Relaxed point defects in AlIn6As7 (R3)

Each is one defect in a periodic cell, named by the atoms that it adds and removes. Nearby atoms may have rearranged, and its site needn't be the most stable one. Unless it was free, the lattice is the bulk crystal's, which may come from another functional.

One interstitial In atom (Al4As28In25, charge +3), relaxed in r2SCAN+rVV10:
57
Lattice="-5.6276 9.7473 0 5.6276 9.7473 0 0 6.4982 -13.9012" pbc="T T T"
As 0.012 6.496 -11.453
As 0.778 10.715 -11.362
As -2.326 13.463 -11.374
As 1.59 14.789 -11.371
As -1.453 17.701 -11.277
As 2.281 19.134 -11.273
As -0.817 21.648 -11.272
In 1.73 8.461 -10.587
In -4.775 13.76 -10.597
In 3.047 16.768 -10.593
Al -0.01 19.494 -10.471
In -1.617 11.15 -10.419
In 2.41 12.521 -10.418
In -0.789 15.334 -10.419
In -0.019 6.46 -8.769
As -0.028 19.46 -8.005
As 1.639 8.316 -7.839
As -1.519 11.251 -7.795
As 2.25 12.546 -7.794
As -4.838 13.872 -7.825
As -0.741 15.138 -7.798
As 3.179 16.723 -7.826
In 3.284 10.331 -6.913
In -3.98 11.419 -6.925
Al -0.011 12.975 -6.906
In 0.613 17.173 -6.916
In -0.842 8.93 -6.807
In 3.899 14.306 -6.787
In -3.097 15.709 -6.799
As -0.012 12.964 -4.475
As 3.203 10.178 -4.33
As -4.038 11.577 -4.341
As 0.799 17.144 -4.335
As -1.52 4.697 -4.21
As 2.298 6.061 -4.22
As -0.795 8.674 -4.226
Al -0.011 6.483 -3.472
In 0.755 10.66 -3.5
In -2.414 13.46 -3.511
In 1.595 14.8 -3.51
In -3.242 9.266 -3.423
In 4.804 12.042 -3.417
In -1.611 17.622 -3.414
As -0.007 6.47 -1.027
As 0.777 10.654 -0.892
As -2.402 13.46 -0.9
As 1.606 14.818 -0.901
As -0.793 2.183 -0.785
As 4.102 7.948 -0.79
As -3.332 9.317 -0.792
In 0.783 4.163 -0.088
In -2.418 6.963 -0.103
In 1.595 8.324 -0.099
Al -0.018 19.479 -0.117
In -1.63 11.151 -0.007
In 2.38 12.508 -0.009
In -0.797 15.307 -0.007

One interstitial In atom (Al4As28In25, charge +1), relaxed in r2SCAN+rVV10:
57
Lattice="-5.6276 9.7473 0 5.6276 9.7473 0 0 6.4982 -13.9012" pbc="T T T"
In -1.622 17.662 -13.876
In -0.835 21.848 -13.855
As 0.011 6.393 -11.443
As 0.611 10.435 -11.428
As -2.153 13.505 -11.388
As 1.637 14.811 -11.314
As 2.21 19.263 -11.307
As -1.514 17.748 -11.245
As -0.855 21.691 -11.22
In 3.157 16.983 -10.586
In 1.618 8.226 -10.46
In 2.146 12.25 -10.479
In -4.567 13.78 -10.542
In -0.719 15.428 -10.356
Al -0.073 19.527 -10.406
In -1.636 11.173 -10.338
In 3.988 14.367 -9.541
As 0.014 19.499 -7.957
As 1.621 8.335 -7.847
As 2.309 12.585 -7.753
As -4.818 13.924 -7.812
As 3.245 16.75 -7.848
As -1.502 11.238 -7.728
As -0.755 15.207 -7.742
In 3.222 10.229 -7.007
In -4.005 11.591 -6.969
In 0.794 17.189 -6.979
In -0.777 8.847 -6.898
Al 0.007 13.017 -6.939
In -3.191 15.787 -6.905
In 4.016 14.434 -6.604
As 0.013 12.992 -4.481
As 3.228 10.219 -4.387
As -3.993 11.577 -4.354
As 0.799 17.19 -4.361
As 2.319 6.084 -4.281
As -0.76 8.693 -4.27
As -1.5 4.727 -4.03
In 0.793 10.676 -3.516
In -2.406 13.491 -3.53
In 1.562 14.866 -3.484
Al 0.05 6.536 -3.448
In -3.2 9.267 -3.431
In 4.854 12.012 -3.424
In -1.617 17.662 -3.442
As 0.029 6.496 -1.007
As 0.788 10.682 -0.891
As -2.393 13.476 -0.902
As 1.58 14.873 -0.868
As -0.794 2.142 -0.81
As 4.108 7.979 -0.813
As -3.32 9.339 -0.802
In 0.76 4.136 -0.147
In -2.391 6.997 -0.107
In 1.613 8.358 -0.043
In 2.4 12.553 -0.037
Al 0.005 19.468 -0.002

In in place of one As atom (Al4As27In25, charge -2), loosely relaxed in r2SCAN+rVV10:
56
Lattice="-5.6276 9.7473 0 5.6276 9.7473 0 0 6.4982 -13.9012" pbc="T T T"
Al -5.612 16.23 -13.898
In -1.589 17.667 -13.843
In 2.404 19.013 -13.84
In -0.794 21.842 -13.844
As 0.038 6.471 -11.442
As 0.758 10.594 -11.288
As -2.448 13.568 -11.3
In 1.632 14.798 -11.303
As -1.524 17.79 -11.215
As 2.376 19.16 -11.208
As -0.767 21.603 -11.218
In 1.614 8.297 -10.476
In -4.91 13.875 -10.498
In 3.232 16.78 -10.51
In -1.608 11.277 -10.407
In 2.408 12.435 -10.397
In -0.798 15.402 -10.372
Al 0.067 19.477 -10.446
As 0.021 19.467 -7.969
As -4.859 13.912 -7.852
As 1.622 8.32 -7.835
As -1.497 11.246 -7.754
As 3.291 16.758 -7.849
As 2.295 12.517 -7.728
As -0.832 15.202 -7.719
In 3.233 10.206 -6.974
In -4.008 11.59 -7.012
Al 0.001 13.026 -6.955
In 3.966 14.392 -6.957
In 0.819 17.134 -7.033
In -0.78 8.858 -6.888
In -3.255 15.755 -6.873
As -0.009 13.021 -4.497
As -4.011 11.579 -4.377
As 0.821 17.17 -4.4
As -1.518 4.705 -4.318
As -0.757 8.706 -4.257
As 3.245 10.203 -4.349
As 2.273 6.086 -4.243
Al -0.043 6.481 -3.48
In 0.787 10.715 -3.526
In -2.426 13.488 -3.506
In 1.626 14.847 -3.512
In -3.211 9.27 -3.433
In 4.834 12.077 -3.429
In -1.586 17.631 -3.444
As -0.029 6.462 -1.053
As 0.801 10.686 -0.929
As -2.401 13.481 -0.88
As 1.618 14.833 -0.887
As -0.772 2.178 -0.799
As 4.141 7.972 -0.844
As -3.305 9.344 -0.803
In 1.601 8.323 -0.072
In 0.766 4.175 -0.011
In -2.408 6.989 -0.021

In in place of one As atom (Al4As27In25, charge -1, atomic moments summing to 0.6 μB), loosely relaxed in r2SCAN+rVV10:
56
Lattice="-5.6276 9.7473 0 5.6276 9.7473 0 0 6.4982 -13.9012" pbc="T T T"
In -1.59 17.66 -13.86
In 2.401 19.005 -13.86
In -0.801 21.852 -13.863
As 0.106 6.52 -11.449
In 1.579 14.819 -11.353
As 0.784 10.711 -11.314
As -2.48 13.468 -11.318
As -1.492 17.725 -11.224
As 2.339 19.035 -11.218
As -0.77 21.628 -11.228
In 1.668 8.392 -10.48
In -4.899 13.902 -10.484
In 3.341 16.692 -10.453
In -1.639 11.173 -10.412
Al 0.047 19.457 -10.43
In 2.467 12.458 -10.272
In -0.866 15.289 -10.343
As 0.014 19.475 -7.964
As 1.618 8.339 -7.846
As -1.51 11.24 -7.767
As -4.862 13.919 -7.846
As 3.279 16.751 -7.822
As 2.292 12.546 -7.658
As -0.845 15.203 -7.707
In 3.236 10.201 -6.962
In -4.012 11.595 -7.006
In 0.801 17.14 -7.029
In -0.779 8.869 -6.895
Al -0.031 13.026 -6.946
In 3.988 14.408 -6.91
In -3.269 15.77 -6.874
As -0.021 13.018 -4.496
As -4.013 11.585 -4.377
As 0.817 17.167 -4.4
As -1.52 4.713 -4.286
As -0.766 8.707 -4.272
As 3.246 10.217 -4.344
As 2.275 6.094 -4.247
In 0.778 10.71 -3.551
Al -0.038 6.494 -3.489
In -2.432 13.493 -3.512
In 1.614 14.843 -3.512
In -1.586 17.641 -3.453
In -3.215 9.273 -3.445
In 4.84 12.085 -3.426
As -0.028 6.479 -1.063
As 0.795 10.691 -0.955
As -2.392 13.48 -0.885
As 1.612 14.828 -0.885
As -0.767 2.195 -0.793
As 4.152 7.986 -0.847
As -3.304 9.342 -0.814
In 1.612 8.342 -0.13
In 0.78 4.195 -0.046
In -2.414 6.988 -0.042
Al -5.604 9.75 -0.01

One interstitial Al atom (Al9As56In48, charge +3), relaxed in r2SCAN+rVV10:
113
Lattice="11.2553 6.4982 6.9506 -11.2553 6.4982 6.9506 0 -12.9965 6.9506" pbc="T T T"
As 0.071 -0.002 2.454
In -2.292 0.611 3.329
In 0.814 -2.327 3.438
In 1.66 1.873 3.424
Al -5.621 3.254 3.489
Al 5.646 3.258 3.503
Al -3.999 -1.376 5.215
As 0.053 -6.491 5.932
As -5.634 3.308 5.943
As -2.442 0.409 6.042
As 1.61 1.799 6.047
As 5.622 3.238 5.977
As -3.329 -3.609 6.143
As 0.857 -2.336 6.058
As -1.522 4.73 6.135
As 4.873 -1.068 6.161
In 7.261 5.102 6.838
In 0.8 -8.834 6.914
In -2.331 -6.112 6.928
In 1.675 -4.673 6.941
In 6.439 0.905 6.892
In 3.194 3.727 6.887
In -8.045 3.77 6.928
In -3.996 5.133 6.935
Al -5.672 -3.31 7.033
Al 5.657 -3.253 6.982
In 2.461 -0.484 7.018
In -4.889 1.079 7.044
In -0.73 2.395 7.023
Al 0.007 6.49 6.966
In -1.445 -1.873 7.131
As 5.635 -3.268 9.441
As -0.005 6.49 9.419
As 0.792 -8.804 9.534
As -2.4 -5.974 9.532
As -5.626 -3.258 9.46
As 6.381 0.872 9.521
As -8.007 3.737 9.547
As 3.188 3.667 9.515
As -4 5.088 9.549
As -3.335 -10.107 9.607
As 4.859 -7.559 9.649
As 1.637 -4.667 9.554
As -8.921 -0.431 9.634
As 2.303 -0.428 9.64
As -4.835 0.922 9.62
As -0.801 2.169 9.63
As 10.55 2.176 9.605
As 7.268 5.083 9.645
As -7.11 7.977 9.649
As 4.103 8.02 9.607
As -1.494 -1.78 9.72
In 4.682 5.602 10.345
In -4.847 -5.595 10.407
In 6.425 -5.594 10.404
In -8.039 -2.785 10.416
In 3.236 -2.77 10.399
In -4.003 -1.428 10.429
In 7.278 -1.446 10.372
Al -11.224 -0.025 10.424
In 8.102 2.599 10.364
In 0.758 4.169 10.373
In -2.404 6.989 10.39
In 1.598 8.349 10.366
In -1.597 -8.306 10.45
In 2.431 -6.985 10.475
In -0.746 -4.188 10.508
Al 0.029 0.005 10.467
In -7.256 1.421 10.504
In 4.006 1.381 10.498
In -3.21 2.791 10.508
In -6.398 5.585 10.483
As 0.007 -0.005 12.916
As -4.843 -5.549 13.025
As 6.412 -5.548 13.045
As -8.012 -2.755 13.03
As 3.22 -2.762 13.022
As -3.992 -1.412 13.041
As 7.237 -1.389 12.996
As 0.808 4.148 12.998
As -2.375 6.97 13.014
As 1.653 8.356 12.99
As -8.953 -6.893 13.108
As 2.289 -6.925 13.104
As -0.782 -4.317 13.127
As 10.481 -4.295 13.102
As -7.099 1.47 13.124
As 4.117 1.452 13.12
As -3.308 2.83 13.128
As 4.915 5.443 13.07
As -1.489 11.219 13.138
Al -11.24 -6.48 13.896
In 3.988 -5.091 13.922
In 8.061 -3.705 13.923
In 0.779 -2.336 13.882
In -2.395 0.485 13.886
In 1.625 1.822 13.892
In -0.764 8.807 13.921
In -7.242 -5.077 13.967
In -3.207 -3.729 13.969
In -6.393 -0.925 13.968
In 4.839 -0.94 13.967
In -1.595 4.653 13.955
In 2.314 6.041 13.967
As 0.775 -2.31 16.506
As -2.393 0.482 16.51
As 1.629 1.829 16.504
As -3.328 -3.665 16.599
As 4.848 -1.064 16.59
As -1.481 4.718 16.581
In -1.63 -1.841 17.439
In 2.415 -0.489 17.431
In -0.775 2.322 17.422

As in place of one Al atom (Al7As57In48, charge +2), relaxed in r2SCAN+rVV10:
112
Lattice="11.2553 6.4982 6.9506 -11.2553 6.4982 6.9506 0 -12.9965 6.9506" pbc="T T T"
As -0.003 0.001 0.002
As -0.004 -0.003 2.483
In 0.812 -2.401 3.426
In -2.488 0.493 3.427
In 1.668 1.9 3.425
As -0.014 -6.515 5.948
As 5.64 3.244 5.947
As -5.636 3.266 5.948
As 0.772 -2.31 6.045
As -2.387 0.483 6.045
As 1.609 1.818 6.043
As -3.337 -3.676 6.154
As 4.851 -1.052 6.153
As -1.515 4.727 6.156
In 0.836 -8.804 6.939
In -2.419 -6.02 6.917
In 1.622 -4.656 6.895
In -4.845 0.922 6.897
In 6.419 0.916 6.919
In -8.042 3.678 6.939
In 3.213 3.732 6.896
In -4.004 5.102 6.918
In 7.198 5.123 6.94
Al 5.631 -3.244 6.951
In -1.632 -1.85 6.99
In 2.418 -0.492 6.991
In -0.788 2.338 6.989
As -5.622 -3.246 9.41
As 5.616 -3.246 9.41
As -0.002 6.49 9.41
As 0.764 -8.8 9.546
As -2.411 -6.011 9.537
As 1.606 -4.654 9.52
As -4.832 0.932 9.522
As 6.407 0.915 9.539
As -8.002 3.736 9.545
As 3.22 3.716 9.521
As -3.999 5.09 9.538
As 7.232 5.058 9.546
As -3.355 -10.147 9.645
As 4.835 -7.554 9.616
As -1.507 -1.774 9.617
As -8.96 -0.412 9.618
As 2.288 -0.42 9.616
As -0.783 2.19 9.616
As 10.462 2.165 9.644
As -7.109 7.978 9.645
As 4.122 7.965 9.62
Al 5.641 -9.722 10.44
In -4.851 -5.566 10.383
In 6.388 -5.57 10.362
In 3.21 -2.762 10.374
In -8.021 -2.749 10.361
In -3.998 -1.404 10.373
In 7.244 -1.42 10.383
Al -11.243 -0.026 10.442
Al -0.002 0 10.418
In 0.782 4.163 10.374
In -2.396 6.984 10.384
In 1.627 8.319 10.364
Al 5.597 9.75 10.442
In -1.639 -8.323 10.484
In 2.41 -6.96 10.462
In -0.794 -4.165 10.46
In -7.23 1.391 10.463
In 4.001 1.395 10.463
In 8.026 2.74 10.483
In -3.21 2.767 10.463
In -6.388 5.58 10.481
In 4.815 5.565 10.464
As -0.002 0 12.878
As -4.868 -5.572 13.012
As 6.379 -5.571 12.99
As 3.222 -2.771 13.001
As -8.016 -2.743 12.989
As -4.011 -1.41 13
As 7.258 -1.433 13.011
As 0.784 4.178 13.001
As -2.394 6.999 13.012
As 1.631 8.312 12.991
As -8.949 -6.912 13.086
As 2.278 -6.924 13.09
As -0.8 -4.311 13.092
As 10.458 -4.296 13.088
As -7.136 1.488 13.092
As 4.131 1.463 13.094
As -3.334 2.847 13.094
As 4.854 5.435 13.091
As -1.514 11.207 13.091
In 0.773 -2.332 13.823
In -2.41 0.496 13.822
In 1.631 1.839 13.822
Al -0.008 -6.493 13.903
In 3.973 -5.096 13.941
In -3.227 -3.724 13.945
In -6.401 -0.894 13.937
In 4.837 -0.933 13.941
Al 5.626 3.243 13.902
In -1.612 4.657 13.945
In 2.425 5.99 13.94
In -7.237 -5.021 13.98
In 7.964 -3.759 13.982
In -0.733 8.778 13.979
As 0.783 -2.346 16.46
As -2.426 0.493 16.459
As 1.638 1.851 16.458
As -3.328 -3.665 16.591
As 4.837 -1.05 16.588
As -1.51 4.715 16.592
In -1.608 -1.816 17.341
In 2.378 -0.484 17.339
In -0.771 2.299 17.34

As in place of one In atom (Al8As57In47, charge +2), relaxed in r2SCAN+rVV10:
112
Lattice="11.2553 6.4982 6.9506 -11.2553 6.4982 6.9506 0 -12.9965 6.9506" pbc="T T T"
Al 0.023 0.003 0.024
As 0.003 -0.022 2.502
In 0.802 -2.378 3.393
In -2.419 0.467 3.44
In 1.64 1.819 3.437
As -5.61 3.226 5.941
As 5.622 3.261 5.927
As 0.075 -6.404 5.997
As -3.363 -3.678 6.124
As 0.819 -2.434 6.108
As 4.848 -1.032 6.128
As -2.379 0.436 6.07
As 1.597 1.792 6.059
As -1.504 4.709 6.156
In 0.845 -8.834 6.941
In -2.433 -5.979 6.947
As 1.625 -4.636 6.909
In -4.848 0.891 6.921
In 6.418 0.947 6.899
In -8.027 3.728 6.874
In 3.204 3.724 6.88
In -4.003 5.085 6.901
In 7.255 5.096 6.899
Al 5.585 -3.191 6.992
In -1.665 -1.903 7.031
In 2.452 -0.49 7.028
In -0.8 2.312 7.003
As 1.618 -4.66 9.402
As -5.625 -3.258 9.408
As 5.644 -3.239 9.434
As -0.001 6.502 9.397
As 0.772 -8.84 9.549
As 6.394 0.929 9.523
As 3.206 3.747 9.51
As -8.012 3.759 9.51
As -4.002 5.091 9.527
As 7.234 5.086 9.523
As -3.336 -10.184 9.63
As 4.874 -7.542 9.629
As -2.414 -6.044 9.551
As -1.528 -1.762 9.642
As -8.958 -0.433 9.593
As 2.27 -0.398 9.638
As -4.864 0.941 9.567
As -0.801 2.195 9.631
As 10.45 2.201 9.597
As -7.128 7.988 9.613
As 4.116 7.971 9.613
In 3.244 -2.719 10.347
In 2.43 -7.029 10.422
In -4.872 -5.593 10.377
In 6.438 -5.566 10.397
In -0.837 -4.165 10.426
In -8.033 -2.777 10.355
In -4.037 -1.403 10.391
In 7.268 -1.378 10.386
Al -0.022 0.015 10.444
Al -11.208 0.06 10.405
In -7.299 1.421 10.408
In 8.015 2.769 10.441
In 0.767 4.177 10.377
In -6.396 5.602 10.445
In -2.402 6.992 10.368
In 1.622 8.342 10.364
Al 5.627 9.735 10.429
In -1.633 -8.37 10.485
In 3.998 1.433 10.458
In -3.226 2.783 10.481
In 4.831 5.578 10.454
As -0.019 0.003 12.897
As -4.834 -5.574 12.998
As 6.417 -5.56 13.015
As -8.012 -2.785 12.983
As 3.218 -2.79 12.973
As -4.036 -1.372 13.014
As 7.288 -1.416 13.009
As 0.744 4.171 13.007
As -2.404 6.991 13
As 1.618 8.336 12.991
As -8.953 -6.919 13.087
As 2.282 -6.903 13.053
As -0.767 -4.299 13.059
As 10.498 -4.283 13.117
As -7.261 1.496 13.117
As 4.106 1.464 13.088
As -3.39 2.837 13.116
As 4.832 5.429 13.088
As -1.502 11.248 13.096
In 1.612 1.845 13.85
Al -0.006 -6.497 13.888
In -7.233 -5.114 13.934
In 4.01 -5.103 13.936
In -3.221 -3.717 13.917
In 0.784 -2.318 13.851
In 4.851 -0.929 13.913
In -2.417 0.509 13.871
Al 5.602 3.24 13.902
In 2.391 6.009 13.902
In -0.783 8.844 13.904
In 8.057 -3.742 13.954
In -6.447 -0.949 13.965
In -1.646 4.677 13.975
As 0.783 -2.32 16.472
As -2.385 0.502 16.491
As 1.619 1.831 16.475
As -3.317 -3.656 16.555
As 4.84 -1.079 16.55
As -1.478 4.752 16.636
Al -5.607 -3.251 17.371
In -1.613 -1.832 17.413
In 2.414 -0.489 17.402
In -0.765 2.335 17.431
